Relaxed structures from a DFT study of these cases:
- an O vacancy with added H near the interface of amorphous HfO2 on amorphous In3GaZn2O8
- an O vacancy near the interface of amorphous HfO2 on amorphous In3GaZn2O8

They can include metastable forms and reference structures, such as a clean host or a free molecule. Learned potentials proposed many of the starting structures, and made any amorphous part.

A periodic cell (Ga10HHf40In30O159Zn20, charge +2, net moment 1 μB), relaxed in HSE06:
260
Lattice="11 0 0 0 11 0 0 0 26.6804" pbc="T T T"
O 4.374 5.755 0.34
In 1.739 9.243 0.307
O 5.095 10.98 0.514
O 3.497 8.264 0.724
Ga 0.828 4.071 0.752
O 10.498 5.373 0.889
In 9.633 1.816 0.955
Zn 5.082 1.849 1.096
O 0.437 7.749 1.111
O 7.028 5.285 1.417
Zn 6.914 7.378 1.44
O 8.871 7.34 1.55
O 7.458 9.661 1.478
In 9.634 9.381 1.808
O 0.585 2.587 1.889
O 0.715 10.177 1.927
In 1.864 0.932 2.016
O 1.943 5.043 1.975
In 4.849 9.497 1.976
In 3.676 6.495 2.116
In 8.898 5.26 2.328
Zn 7.24 0.371 2.361
O 3.556 2.139 2.396
Ga 0.756 6.449 2.414
O 9.26 0.396 2.471
O 6.426 2.244 2.517
Zn 5.949 4.106 2.456
O 9.161 3.198 2.737
O 5.392 7.604 2.762
O 3.122 10.389 2.945
Zn 3.026 3.785 3.281
O 2.144 7.329 3.287
O 4.604 5.008 3.453
O 10.513 5.918 3.647
O 5.776 10.663 3.558
Zn 4.262 0.863 3.789
In 1.573 9.218 3.763
Zn 7.788 2.417 3.935
O 10.287 9.066 3.897
In 10.982 3.388 3.96
O 7.902 5.611 4.213
O 0.673 1.298 4.25
In 9.975 0.1 4.508
In 5.774 6.552 4.651
In 9.249 7.361 4.671
O 1.847 3.902 4.79
O 8.024 0.636 4.897
O 7.284 8.05 4.895
In 6.634 9.887 5.32
O 3.489 1.353 5.431
O 7.071 3.064 5.633
O 9.799 3.686 5.627
O 3.871 6.859 5.748
Ga 8.085 4.635 5.819
O 1.889 9.147 5.824
In 1.537 1.314 6.19
In 2.596 5.237 6.187
O 6.312 5.45 6.32
O 4.746 9.691 6.368
O 10.731 0.043 6.507
O 9.894 7.922 6.554
Ga 3.411 8.406 6.601
Ga 4.245 0.417 6.815
Zn 5.486 3.559 6.777
In 7.618 1.391 6.87
Zn 0.314 9.165 6.949
O 7.462 10.338 7.183
O 5.567 1.545 7.367
O 3.794 4.151 7.436
O 8.779 5.314 7.443
O 1.007 5.531 7.446
In 10.554 3.997 7.624
O 2.727 0.407 7.836
O 0.835 2.313 7.913
Ga 9.11 7.064 7.925
O 9.077 2.258 8.006
Zn 6.463 6.008 8.119
O 2.978 8.094 8.436
In 10.323 0.542 8.521
O 6.345 4.016 8.745
O 7.513 7.576 8.738
O 0.531 9.716 8.879
Zn 1.353 6.641 8.982
In 7.018 9.691 9.063
Zn 2.133 2.056 9.335
O 10.343 6.984 9.3
Zn 5.391 1.317 9.351
In 4.346 4.45 9.428
In 2.643 9.981 9.392
In 8.037 3.241 9.593
O 4.905 10.392 9.6
O 7.261 1.113 9.683
O 5.302 6.39 9.718
O 9.066 9.973 9.71
O 9.981 4.218 9.79
O 4.006 2.481 9.921
O 2.694 5.592 10.172
Ga 10.51 8.74 10.245
O 10.373 1.196 10.467
In 3.691 7.393 10.527
O 2.308 0.517 10.717
O 1.282 7.806 10.746
Ga 9.696 5.869 10.787
In 6.925 7.098 10.988
O 7.87 5.257 11.074
In 8.509 0.468 11.205
O 1.617 2.999 11.151
O 6.595 9.133 11.15
O 9.094 7.613 11.344
In 10.571 3.018 11.538
Ga 5.079 10.152 11.541
O 3.472 9.132 11.593
Zn 0.72 0.362 11.746
O 8.443 2.622 11.697
In 3.547 1.934 11.929
In 2.076 4.8 12.011
O 10.822 9.645 12.019
O 5.436 0.914 12.245
O 4.045 4.031 12.239
O 10.744 5.17 12.22
Zn 7.433 3.968 12.436
O 5.171 6.814 12.45
In 1.401 8.374 12.738
O 10.844 1.502 13.074
In 9.119 8.751 13.084
O 8.15 10.71 13.082
Ga 4.881 5.222 13.305
O 2.16 6.445 13.453
O 2.607 1.012 13.561
O 5.15 9.913 13.68
O 1.286 3.925 13.93
O 6.461 4.402 13.909
O 10.685 7.584 13.905
O 7.577 7.724 13.945
Zn 5.706 8.086 13.852
Hf 6.33 0.452 14.207
Hf 0.277 5.714 14.228
H 8.734 4.918 14.34
Zn 3.34 10.391 14.336
Zn 9.712 0.722 14.522
Hf 1.173 2.038 14.63
O 2.226 8.781 14.679
O 4.2 5.331 15.041
O 5.196 1.975 15.106
O 9.297 5.233 15.059
O 0.423 0.014 15.4
O 8.034 0.572 15.39
O 10.326 2.525 15.409
Hf 3.068 7.043 15.445
Zn 7.8 6.753 15.503
O 4.857 7.992 15.659
Hf 5.69 3.947 15.848
O 1.271 6.065 15.988
O 2.396 2.344 16.23
O 5.855 10.798 16.197
O 3.089 10.715 16.298
O 7.375 2.875 16.469
O 6.678 5.549 16.502
Hf 9.246 3.63 16.625
Hf 1.309 9.824 16.663
Hf 4.289 1.215 16.863
O 7.642 7.976 17.041
Hf 5.772 8.953 17.206
Hf 7.699 0.89 17.316
O 2.545 7.856 17.345
O 4.507 3.439 17.372
O 10.767 8.255 17.385
O 0.152 4.137 17.56
O 9.423 10.751 17.708
Hf 2.05 3.337 17.907
Hf 0.879 6.61 17.941
O 8.793 4.962 18.048
O 9.24 2.189 18.172
O 5.89 1.296 18.322
Hf 7.083 6.073 18.429
Hf 9.024 8.84 18.367
O 5.349 7.436 18.494
O 4.496 9.92 18.535
O 7.188 10.046 18.509
O 1.24 10.735 18.456
O 3.331 1.857 18.681
O 2.234 5.175 18.805
O 0.882 2.207 19.13
Hf 10.478 0.617 19.25
O 6.027 4.767 19.314
Hf 5.213 2.997 19.498
Hf 10.152 3.778 19.474
O 8.367 7.27 19.545
Hf 3.687 8.191 19.492
O 10.749 5.909 19.574
O 1.545 7.704 19.734
O 10.059 9.516 19.977
Hf 2.48 0.714 20.142
Hf 5.891 10.739 20.058
O 6.819 2.417 20.503
O 8.663 4.56 20.604
O 4.496 1.063 20.744
O 9.824 2.022 20.673
O 3.648 6.593 20.741
O 2.689 9.745 20.749
Hf 1.582 5.773 20.769
O 5.061 9.07 20.931
O 0.605 0.222 21.015
O 0.478 4.029 21.09
O 4.286 3.716 21.173
Hf 9.321 6.36 21.187
Hf 0.696 9.107 21.241
O 7.344 10.625 21.366
O 2.277 1.952 21.752
O 0.152 7.003 21.898
Hf 7.538 3.484 21.975
Hf 0.276 2.143 22.146
O 8.072 7.612 22.129
Hf 4.439 5.505 22.312
O 6.447 5.201 22.385
O 2.288 5.637 22.625
Hf 4.156 2.165 22.692
Hf 3.909 9.15 22.661
Hf 8.214 9.532 22.69
O 1.977 8.583 22.838
O 10.239 9.409 22.793
O 8.893 5.325 23.02
O 4.201 0.052 23.131
O 6.225 2.367 23.214
O 8.955 2.604 23.238
O 4.828 7.385 23.29
O 0.589 0.688 23.732
O 4.071 4.045 23.671
O 0.46 3.262 23.834
Hf 7.291 6.58 23.822
Hf 1.378 6.9 23.901
O 8.64 10.917 24.234
O 7.29 8.643 24.275
O 3.221 1.832 24.579
Hf 9.743 4.221 24.564
Hf 7.553 1.692 24.654
Hf 10.52 10.245 24.724
O 6.149 0.202 24.92
O 10.955 5.916 24.909
O 3.783 9.202 24.854
O 5.777 5.802 24.997
O 2.833 6.322 25.09
Hf 4.141 0.124 25.29
Hf 1.186 1.891 25.291
O 0.616 8.514 25.256
O 8.028 3.516 25.419
O 8.462 6.212 25.444
Hf 3.855 4.327 25.64
Hf 4.527 7.392 25.625
Hf 7.297 9.91 26.103
O 10.869 0.551 26.21
O 10.585 3.102 26.189
O 9.305 9.145 26.207
O 2.155 3.519 26.278
Zn 6.755 4.651 26.307
O 5.275 3.159 26.392
Hf 10.04 7.112 26.377
O 2.398 0.29 26.518
O 7.969 0.97 26.596
O 6.079 8.29 26.568

A periodic cell (Ga10HHf40In30O159Zn20, charge +1), relaxed in HSE06:
260
Lattice="11 0 0 0 11 0 0 0 26.6804" pbc="T T T"
O 4.391 5.793 0.332
In 1.736 9.246 0.273
O 5.066 0.02 0.531
Ga 0.846 4.069 0.749
O 3.501 8.3 0.724
In 9.657 1.817 0.943
O 10.523 5.389 0.903
Zn 5.078 1.867 1.134
O 0.437 7.777 1.111
O 7.056 5.316 1.413
Zn 6.922 7.401 1.422
O 7.449 9.692 1.48
O 8.879 7.371 1.564
In 9.636 9.413 1.788
O 0.636 2.582 1.913
O 1.966 5.079 1.933
O 0.724 10.205 1.907
In 1.926 0.934 1.955
In 4.847 9.542 1.981
In 3.668 6.543 2.092
In 8.921 5.277 2.334
Zn 7.236 0.401 2.371
Zn 5.94 4.143 2.414
Ga 0.756 6.459 2.399
O 9.271 0.421 2.473
O 3.587 2.131 2.487
O 6.492 2.299 2.462
O 9.219 3.221 2.742
O 5.388 7.646 2.744
O 3.113 10.406 2.976
Zn 3.038 3.828 3.244
O 2.132 7.357 3.283
O 4.612 5.056 3.422
O 10.508 5.989 3.641
O 5.744 10.721 3.576
In 1.53 9.243 3.73
Zn 7.803 2.481 3.904
O 10.268 9.121 3.889
Zn 4.17 0.835 3.954
In 0.022 3.333 3.995
O 7.918 5.654 4.207
O 0.692 1.276 4.352
In 9.953 0.137 4.529
In 5.744 6.623 4.627
In 9.222 7.407 4.621
O 1.842 4.038 4.707
O 7.268 8.123 4.84
O 8.002 0.696 4.854
In 6.591 9.938 5.33
O 7.036 3.125 5.586
O 9.791 3.675 5.619
O 3.505 1.267 5.652
O 3.814 6.985 5.692
Ga 8.071 4.674 5.808
O 1.808 9.33 5.798
In 2.559 5.343 6.135
In 1.54 1.034 6.317
O 6.304 5.535 6.27
O 9.917 7.863 6.505
O 4.762 9.712 6.458
O 10.59 0.049 6.569
Ga 3.327 8.522 6.586
In 7.599 1.46 6.81
Zn 5.457 3.611 6.757
Zn 0.216 9.196 6.979
Ga 4.294 0.402 7.136
O 7.458 10.411 7.158
O 3.764 4.247 7.35
O 0.981 5.556 7.422
O 5.606 1.638 7.471
O 8.778 5.252 7.456
In 10.601 3.977 7.609
Ga 9.147 7.002 7.887
O 2.681 0.209 7.976
O 0.779 2.22 7.952
O 8.98 2.307 8.03
Zn 6.311 6.12 8.075
O 2.812 8.121 8.327
In 10.198 0.66 8.627
O 6.252 4.145 8.636
O 7.529 7.56 8.569
O 0.28 9.771 8.918
Zn 1.381 6.705 8.963
In 6.925 9.539 8.96
O 10.371 7.127 9.287
In 4.256 4.467 9.371
Zn 5.553 1.571 9.522
Zn 1.975 2.051 9.47
In 8.058 3.652 9.485
O 5.199 10.642 9.478
In 2.366 9.813 9.583
O 10.054 4.345 9.725
O 5.252 6.41 9.731
O 8.799 10.181 9.737
O 3.883 2.504 9.889
O 2.642 5.571 10.142
Ga 10.157 8.872 10.207
O 7.247 1.952 10.301
O 10.168 1.293 10.623
O 2.13 0.506 10.748
In 3.686 7.331 10.73
O 1.548 7.921 10.728
Ga 9.756 5.93 10.766
O 6.439 8.942 10.991
O 7.92 5.207 11.061
In 6.848 6.963 11.151
O 1.411 2.962 11.258
O 8.98 7.641 11.256
In 8.329 0.609 11.369
O 3.569 9.269 11.378
Ga 5.144 10.192 11.416
Zn 0.557 0.37 11.805
In 3.471 1.901 11.924
In 10.374 3.087 11.864
O 10.729 9.561 11.922
In 1.969 4.799 11.991
O 10.967 5.649 12.144
O 5.332 0.886 12.159
O 3.904 3.991 12.246
O 5.023 6.777 12.452
Zn 7.968 3.914 12.689
In 1.247 8.274 12.762
O 7.899 10.386 12.945
In 9.021 8.668 13.087
O 7.656 1.932 13.236
O 10.716 1.276 13.275
Ga 4.88 5.116 13.251
O 2.191 6.431 13.461
O 2.571 1.002 13.577
O 5.154 9.906 13.642
H 8.472 1.905 13.748
O 7.485 7.45 13.748
O 6.481 4.422 13.803
Zn 5.691 8.093 13.844
O 1.034 3.882 13.908
O 10.599 7.673 14.021
Hf 6.39 0.446 14.151
Hf 0.14 5.718 14.265
Zn 3.355 10.373 14.296
Hf 1.147 2.003 14.649
O 2.263 8.744 14.62
Zn 9.872 0.459 14.908
O 4.224 5.252 15.013
O 5.159 1.936 15.062
O 9.428 5.228 15.194
Zn 7.89 6.536 15.345
O 8.103 0.23 15.394
Hf 3.082 6.958 15.356
O 0.594 10.908 15.489
O 10.369 2.33 15.639
O 4.866 7.946 15.636
Hf 5.754 3.868 15.715
O 1.308 6.027 15.95
O 2.422 2.359 16.209
O 5.893 10.81 16.217
O 7.455 2.73 16.316
O 3.178 10.676 16.302
Hf 9.246 3.682 16.529
O 6.77 5.415 16.472
Hf 1.472 9.712 16.723
Hf 4.356 1.211 16.835
O 7.667 7.9 16.94
Hf 5.814 8.914 17.143
Hf 7.749 0.829 17.278
O 4.663 3.374 17.339
O 2.57 7.805 17.322
O 10.801 8.171 17.389
O 0.152 4.162 17.571
O 9.48 10.677 17.675
Hf 2.018 3.294 17.892
Hf 0.894 6.526 17.904
O 9.231 2.107 18.214
O 8.727 4.761 18.151
O 5.945 1.253 18.338
Hf 9.044 8.764 18.297
Hf 7.074 6.012 18.373
O 5.377 7.393 18.446
O 4.53 9.858 18.527
O 7.228 9.979 18.48
O 1.306 10.654 18.499
O 3.355 1.867 18.674
O 2.269 5.119 18.797
O 0.875 2.139 19.089
Hf 10.488 0.56 19.227
Hf 10.102 3.696 19.442
O 6.021 4.772 19.36
Hf 5.239 2.976 19.46
O 8.378 7.196 19.484
Hf 3.727 8.132 19.461
O 10.754 5.865 19.565
O 1.573 7.651 19.719
O 10.067 9.442 19.953
Hf 5.915 10.693 20.009
Hf 2.511 0.663 20.103
O 6.83 2.411 20.511
O 4.523 1.015 20.722
O 9.846 1.947 20.685
O 8.726 4.509 20.693
Hf 1.587 5.72 20.742
O 3.67 6.544 20.728
O 2.727 9.695 20.744
O 5.091 9.02 20.92
O 0.637 0.175 21.001
O 0.516 3.965 21.055
Hf 9.334 6.343 21.148
O 4.317 3.68 21.178
Hf 0.719 9.065 21.193
O 7.363 10.61 21.336
O 2.307 1.908 21.722
O 0.162 6.968 21.89
Hf 7.514 3.47 21.976
Hf 0.316 2.114 22.101
O 8.072 7.602 22.092
Hf 4.448 5.474 22.294
O 6.458 5.198 22.396
O 2.296 5.607 22.613
Hf 3.92 9.136 22.623
Hf 4.171 2.135 22.666
Hf 8.236 9.518 22.651
O 1.985 8.559 22.825
O 10.256 9.392 22.776
O 4.237 0.029 23.124
O 8.914 5.364 23.057
O 6.223 2.345 23.239
O 8.937 2.61 23.248
O 4.824 7.377 23.292
O 0.619 0.667 23.719
O 4.08 4.023 23.675
O 0.452 3.236 23.82
Hf 7.312 6.584 23.808
Hf 1.383 6.88 23.867
O 8.651 10.911 24.214
O 7.32 8.643 24.258
Hf 9.75 4.213 24.544
O 3.223 1.802 24.56
Hf 7.572 1.691 24.652
Hf 10.533 10.243 24.686
O 6.164 0.195 24.94
O 10.966 5.907 24.916
O 3.767 9.204 24.852
O 5.791 5.806 24.993
O 2.84 6.321 25.083
O 0.614 8.507 25.241
Hf 4.155 0.116 25.278
Hf 1.198 1.893 25.265
O 8.051 3.51 25.442
O 8.456 6.237 25.472
Hf 3.867 4.351 25.636
Hf 4.537 7.403 25.598
Hf 7.326 9.907 26.086
O 10.88 0.557 26.186
O 10.612 3.115 26.205
O 9.324 9.156 26.212
O 2.181 3.505 26.279
Zn 6.782 4.673 26.3
O 5.269 3.202 26.447
Hf 10.053 7.113 26.369
O 2.408 0.296 26.523
O 8.001 0.962 26.589
O 6.084 8.312 26.552

A periodic cell (Ga10HHf40In30O159Zn20, charge +2, net moment 1 μB), relaxed in HSE06:
260
Lattice="11 0 0 0 11 0 0 0 26.6804" pbc="T T T"
O 4.392 5.791 0.338
In 1.74 9.243 0.27
O 5.075 0.007 0.533
Ga 0.851 4.063 0.748
O 3.501 8.295 0.736
In 9.664 1.806 0.937
O 10.53 5.385 0.904
Zn 5.086 1.854 1.127
O 0.437 7.777 1.12
O 7.058 5.308 1.42
Zn 6.928 7.397 1.426
O 7.453 9.683 1.487
O 8.884 7.361 1.584
In 9.649 9.401 1.784
O 0.643 2.579 1.917
O 1.974 5.071 1.937
O 0.738 10.201 1.914
In 1.938 0.93 1.953
In 4.858 9.532 1.985
In 3.674 6.539 2.101
In 8.925 5.261 2.329
Zn 7.244 0.388 2.382
Zn 5.929 4.13 2.399
Ga 0.761 6.45 2.398
O 9.283 0.408 2.463
O 3.598 2.125 2.493
O 6.489 2.284 2.469
O 9.227 3.209 2.753
O 5.396 7.636 2.756
O 3.128 10.405 2.986
Zn 3.041 3.822 3.241
O 2.133 7.338 3.306
O 4.62 5.047 3.438
O 10.52 5.955 3.641
O 5.755 10.7 3.596
In 1.55 9.235 3.726
Zn 7.8 2.481 3.897
O 10.292 9.109 3.897
Zn 4.193 0.835 3.951
In 0.033 3.337 3.991
O 7.935 5.631 4.224
O 0.71 1.274 4.351
In 9.971 0.134 4.502
In 5.772 6.599 4.627
In 9.239 7.391 4.599
O 1.853 4.031 4.716
O 8.018 0.684 4.835
O 7.29 8.102 4.844
In 6.606 9.91 5.34
O 7.047 3.117 5.593
O 9.81 3.666 5.642
O 3.548 1.257 5.668
O 3.845 6.995 5.713
Ga 8.089 4.657 5.823
O 1.843 9.366 5.812
In 2.585 5.351 6.116
In 1.575 0.978 6.287
O 6.336 5.536 6.298
O 9.963 7.784 6.494
O 4.797 9.716 6.529
O 10.609 0.018 6.551
Ga 3.354 8.532 6.603
In 7.615 1.429 6.775
Zn 5.466 3.615 6.764
Zn 0.215 9.162 6.943
Ga 4.343 0.427 7.159
O 7.502 10.384 7.157
O 3.769 4.253 7.358
O 1.011 5.555 7.422
O 5.656 1.653 7.511
O 8.799 5.183 7.522
In 10.68 3.955 7.582
O 0.797 2.184 7.922
Ga 9.175 6.965 7.887
O 2.734 0.239 8.022
O 8.944 2.248 8.072
Zn 6.284 6.143 8.097
O 2.828 8.122 8.347
O 7.563 7.543 8.529
In 10.226 0.63 8.587
O 6.23 4.127 8.642
O 0.274 9.736 8.901
Zn 1.395 6.711 8.96
In 6.982 9.503 8.976
In 8.104 3.75 9.342
O 10.386 7.096 9.307
Zn 2.09 1.984 9.375
In 4.232 4.481 9.386
Zn 5.697 1.7 9.566
In 2.342 9.808 9.593
O 5.447 10.782 9.581
O 10.103 4.314 9.755
O 5.29 6.372 9.791
O 8.815 10.202 9.78
O 3.951 2.501 9.89
O 2.644 5.628 10.153
Ga 10.174 8.863 10.224
O 10.201 1.3 10.571
O 7.282 2.284 10.626
O 2.125 0.512 10.739
In 3.724 7.375 10.719
Ga 9.743 5.926 10.784
O 1.54 7.956 10.774
O 6.423 8.862 10.986
O 7.935 5.146 11.099
O 1.526 2.995 11.168
In 6.849 6.91 11.306
O 8.996 7.624 11.266
O 3.635 9.329 11.288
In 8.393 0.658 11.381
Ga 5.232 10.224 11.437
In 10.517 3.095 11.682
Zn 0.581 0.369 11.819
In 3.473 1.907 11.911
O 10.705 9.591 11.942
In 1.986 4.827 11.993
O 5.375 0.943 12.204
O 3.906 4.009 12.221
O 10.866 5.424 12.17
Zn 7.294 3.579 12.261
O 4.953 6.806 12.501
In 1.229 8.303 12.793
O 7.873 10.412 12.905
In 8.996 8.688 13.082
O 10.688 1.371 13.194
O 7.751 1.983 13.322
Ga 4.763 5.157 13.305
O 2.531 1.002 13.542
O 2.141 6.43 13.461
O 5.153 9.936 13.629
O 6.349 4.366 13.738
O 7.445 7.437 13.689
H 8.49 2.191 13.903
O 1.07 3.879 13.903
Zn 5.657 8.121 13.866
O 10.566 7.621 13.959
Hf 6.394 0.472 14.175
Hf 0.132 5.682 14.293
Zn 3.352 10.403 14.298
O 2.247 8.766 14.607
Hf 1.134 2.007 14.654
Zn 9.834 0.504 14.833
O 5.129 1.93 15.057
O 4.17 5.27 15.067
O 9.414 5.229 15.2
Zn 7.884 6.537 15.311
O 8.098 0.19 15.393
Hf 3.049 6.989 15.382
O 0.554 10.928 15.435
O 10.313 2.357 15.569
O 4.841 7.965 15.638
Hf 5.731 3.857 15.707
O 1.285 6.032 15.963
O 2.392 2.366 16.207
O 5.877 10.816 16.208
O 7.43 2.708 16.294
O 3.142 10.694 16.288
O 6.775 5.399 16.433
Hf 9.209 3.685 16.536
Hf 1.425 9.742 16.713
Hf 4.343 1.206 16.849
O 7.653 7.895 16.915
Hf 5.803 8.92 17.149
Hf 7.744 0.819 17.278
O 4.654 3.36 17.326
O 2.537 7.839 17.304
O 10.783 8.186 17.37
O 0.124 4.138 17.561
O 9.472 10.677 17.677
Hf 1.995 3.299 17.897
Hf 0.874 6.547 17.916
O 9.214 2.107 18.2
O 8.704 4.763 18.153
O 5.941 1.25 18.34
Hf 7.059 6.015 18.349
Hf 9.028 8.763 18.295
O 5.358 7.397 18.434
O 4.519 9.87 18.518
O 7.217 9.974 18.471
O 1.285 10.669 18.484
O 3.341 1.869 18.673
O 2.247 5.127 18.786
O 0.861 2.14 19.095
Hf 10.472 0.56 19.234
O 6.001 4.778 19.331
Hf 10.087 3.696 19.444
Hf 5.231 2.981 19.462
O 8.355 7.194 19.472
Hf 3.717 8.142 19.47
O 10.737 5.87 19.556
O 1.564 7.655 19.71
O 10.058 9.433 19.946
Hf 5.905 10.699 20.013
Hf 2.498 0.671 20.108
O 6.82 2.421 20.511
O 4.512 1.016 20.722
O 9.829 1.951 20.682
O 8.714 4.512 20.691
Hf 1.575 5.721 20.744
O 3.657 6.548 20.725
O 2.711 9.7 20.739
O 5.076 9.023 20.914
O 0.621 0.176 20.999
O 0.502 3.968 21.05
Hf 9.318 6.347 21.145
O 4.308 3.682 21.176
Hf 0.706 9.065 21.198
O 7.357 10.607 21.33
O 2.296 1.909 21.726
O 0.153 6.967 21.881
Hf 7.51 3.471 21.983
Hf 0.301 2.115 22.105
O 8.061 7.604 22.091
Hf 4.441 5.476 22.294
O 6.451 5.198 22.395
O 2.288 5.605 22.611
Hf 3.911 9.133 22.629
Hf 4.167 2.136 22.668
Hf 8.226 9.518 22.655
O 1.977 8.557 22.825
O 10.247 9.388 22.775
O 4.234 0.026 23.125
O 8.908 5.364 23.058
O 6.221 2.343 23.24
O 8.94 2.608 23.246
O 4.817 7.377 23.292
O 0.612 0.666 23.717
O 4.079 4.024 23.676
O 0.453 3.237 23.82
Hf 7.308 6.583 23.811
Hf 1.383 6.876 23.872
O 8.649 10.908 24.217
O 7.315 8.641 24.263
Hf 9.749 4.211 24.544
O 3.223 1.8 24.56
Hf 7.572 1.687 24.653
Hf 10.53 10.238 24.688
O 6.164 0.192 24.941
O 10.964 5.905 24.916
O 3.761 9.2 24.857
O 5.789 5.805 24.995
O 2.84 6.318 25.087
O 0.613 8.501 25.246
Hf 4.157 0.113 25.278
Hf 1.2 1.89 25.262
O 8.051 3.507 25.441
O 8.454 6.236 25.478
Hf 3.87 4.349 25.638
Hf 4.536 7.401 25.605
Hf 7.323 9.905 26.093
O 10.886 0.549 26.188
O 10.614 3.11 26.206
O 9.322 9.15 26.218
O 2.184 3.501 26.278
Zn 6.787 4.675 26.3
Hf 10.055 7.107 26.37
O 2.415 0.295 26.527
O 5.271 3.204 26.458
O 8.001 0.958 26.591
O 6.083 8.308 26.562
